Relaxed crystal structures

AgMg4V3O12 (I-42d), relaxed in r2SCAN:
{"group": "I-42d", "cell": {"a": 6.872, "c": 19.332}, "sites": [["Ag", "4b", 0, 0, 0.5], ["Mg", "8d", 0.2405, 0.25, 0.125], ["Mg", "8c", 0, 0, 0.2254], ["V", "8d", 0.6521, 0.25, 0.125], ["V", "4a", 0, 0, 0], ["O", "16e", 0.058, 0.2072, 0.0449], ["O", "16e", 0.4916, 0.3062, 0.1901], ["O", "16e", 0.2212, 0.5451, 0.0998]]}

Ca4V2O9 (P21/c), relaxed in r2SCAN:
{"group": "P2_1/c", "cell": {"a": 9.623, "b": 7.145, "c": 6.664, "beta": 115.99}, "sites": [["O", "2a", 0, 0, 0], ["Ca", "4e", 0, 0.7132, 0.2082], ["Ca", "4e", 0.3017, -0.0283, 0.2529], ["V", "4e", 0.2873, 0.4907, 0.2207], ["O", "4e", 0.2405, 0.2792, 0.2955], ["O", "4e", 0.1298, 0.5564, -0.0219], ["O", "4e", 0.289, 0.6577, 0.4049], ["O", "4e", 0.442, 0.491, 0.1658]]}

CuMg4V3O12 (I-42d), relaxed in r2SCAN:
{"group": "I-42d", "cell": {"a": 6.848, "c": 18.835}, "sites": [["Cu", "4b", 0, 0, 0.5], ["Mg", "8d", 0.2417, 0.25, 0.125], ["Mg", "8c", 0, 0, 0.2244], ["V", "8d", 0.6503, 0.25, 0.125], ["V", "4a", 0, 0, 0], ["O", "16e", 0.0545, 0.2108, 0.0447], ["O", "16e", 0.49, 0.2843, 0.1954], ["O", "16e", 0.2218, 0.5428, 0.1043]]}
